Relaxed structures: KVCl6

In KVCl6, one V atom in 4 was replaced by Mo or W. All runs used one cell of 32 atoms, in which the atoms and the lattice relaxed.

KVCl6 (F-43m), relaxed in r2SCAN (our DFT code):
{"group": "F-43m", "cell": {"a": 9.696}, "sites": [["Cl", "24g", 0.0164, 0.25, 0.25], ["K", "4a", 0, 0, 0], ["V", "4c", 0.25, 0.25, 0.25]]}

KVCl6 (F-43m), relaxed in PBEsol (our DFT code):
{"group": "F-43m", "cell": {"a": 9.6}, "sites": [["Cl", "24g", 0.0153, 0.25, 0.25], ["K", "4a", 0, 0, 0], ["V", "4c", 0.25, 0.25, 0.25]]}

KVCl6 (F-43m), relaxed in r2SCAN+rVV10 (our DFT code):
{"group": "F-43m", "cell": {"a": 9.525}, "sites": [["Cl", "24g", 0.0126, 0.25, 0.25], ["K", "4a", 0, 0, 0], ["V", "4c", 0.25, 0.25, 0.25]]}

KVCl6 (F-43m), relaxed in LDA (SIESTA):
{"group": "F-43m", "cell": {"a": 9.198}, "sites": [["Cl", "24g", 0.0059, 0.25, 0.25], ["K", "4a", 0, 0, 0], ["V", "4c", 0.25, 0.25, 0.25]]}

Mo substituting for V in KVCl6 (F-43m), 1 in 4, spin-polarized, relaxed in r2SCAN (our DFT code):
{"group": "P-43m", "cell": {"a": 9.713}, "sites": [["Cl", "6f", 0, 0, 0.2391], ["Cl", "6g", 0.2337, 0.5, 0.5], ["Cl", "12h", 0, 0.2665, 0.5], ["K", "4e", 0.2573, 0.2573, 0.7427], ["Mo", "1a", 0, 0, 0], ["V", "3c", 0, 0.5, 0.5]]}

Mo substituting for V in KVCl6 (F-43m), 1 in 4, spin-polarized, relaxed in PBEsol (our DFT code):
{"group": "P-43m", "cell": {"a": 9.612}, "sites": [["Cl", "6f", 0, 0, 0.2399], ["Cl", "6g", 0.2352, 0.5, 0.5], ["Cl", "12h", 0, 0.2651, 0.5], ["K", "4e", 0.2606, 0.2606, 0.7394], ["Mo", "1a", 0, 0, 0], ["V", "3c", 0, 0.5, 0.5]]}

Mo substituting for V in KVCl6 (F-43m), 1 in 4, spin-polarized, relaxed in r2SCAN+rVV10 (our DFT code):
{"group": "P-43m", "cell": {"a": 9.542}, "sites": [["Cl", "6f", 0, 0, 0.243], ["Cl", "6g", 0.2374, 0.5, 0.5], ["Cl", "12h", 0, 0.2625, 0.5], ["K", "4e", 0.256, 0.256, 0.744], ["Mo", "1a", 0, 0, 0], ["V", "3c", 0, 0.5, 0.5]]}

Mo substituting for V in KVCl6 (F-43m), 1 in 4, spin-polarized, relaxed in LDA (SIESTA):
{"group": "P-43m", "cell": {"a": 9.212}, "sites": [["Cl", "6f", 0, 0, 0.2494], ["Cl", "6g", 0.244, 0.5, 0.5], ["Cl", "12h", 0, 0.2557, 0.5], ["K", "4e", 0.2561, 0.2561, 0.7439], ["Mo", "1a", 0, 0, 0], ["V", "3c", 0, 0.5, 0.5]]}

W substituting for V in KVCl6 (F-43m), 1 in 4, spin-polarized, relaxed in r2SCAN (our DFT code):
{"group": "P-43m", "cell": {"a": 9.734}, "sites": [["Cl", "6f", 0, 0, 0.2364], ["Cl", "6g", 0.2337, 0.5, 0.5], ["Cl", "12h", 0, 0.2661, 0.5], ["K", "4e", 0.265, 0.265, 0.735], ["V", "3c", 0, 0.5, 0.5], ["W", "1a", 0, 0, 0]]}

W substituting for V in KVCl6 (F-43m), 1 in 4, spin-polarized, relaxed in PBEsol (our DFT code):
{"group": "P-43m", "cell": {"a": 9.641}, "sites": [["Cl", "6f", 0, 0, 0.2383], ["Cl", "6g", 0.235, 0.5, 0.5], ["Cl", "12h", 0, 0.2654, 0.5], ["K", "4e", 0.2657, 0.2657, 0.7343], ["V", "3c", 0, 0.5, 0.5], ["W", "1a", 0, 0, 0]]}

W substituting for V in KVCl6 (F-43m), 1 in 4, spin-polarized, relaxed in r2SCAN+rVV10 (our DFT code):
{"group": "P-43m", "cell": {"a": 9.552}, "sites": [["Cl", "6f", 0, 0, 0.2407], ["Cl", "6g", 0.2374, 0.5, 0.5], ["Cl", "12h", 0, 0.2619, 0.5], ["K", "4e", 0.2615, 0.2615, 0.7385], ["V", "3c", 0, 0.5, 0.5], ["W", "1a", 0, 0, 0]]}

W substituting for V in KVCl6 (F-43m), 1 in 4, spin-polarized, relaxed in LDA (SIESTA):
{"group": "P-43m", "cell": {"a": 9.221}, "sites": [["Cl", "6f", 0, 0, 0.2481], ["Cl", "6g", 0.244, 0.5, 0.5], ["Cl", "12h", 0, 0.2556, 0.5], ["K", "4e", 0.2586, 0.2586, 0.7414], ["V", "3c", 0, 0.5, 0.5], ["W", "1a", 0, 0, 0]]}
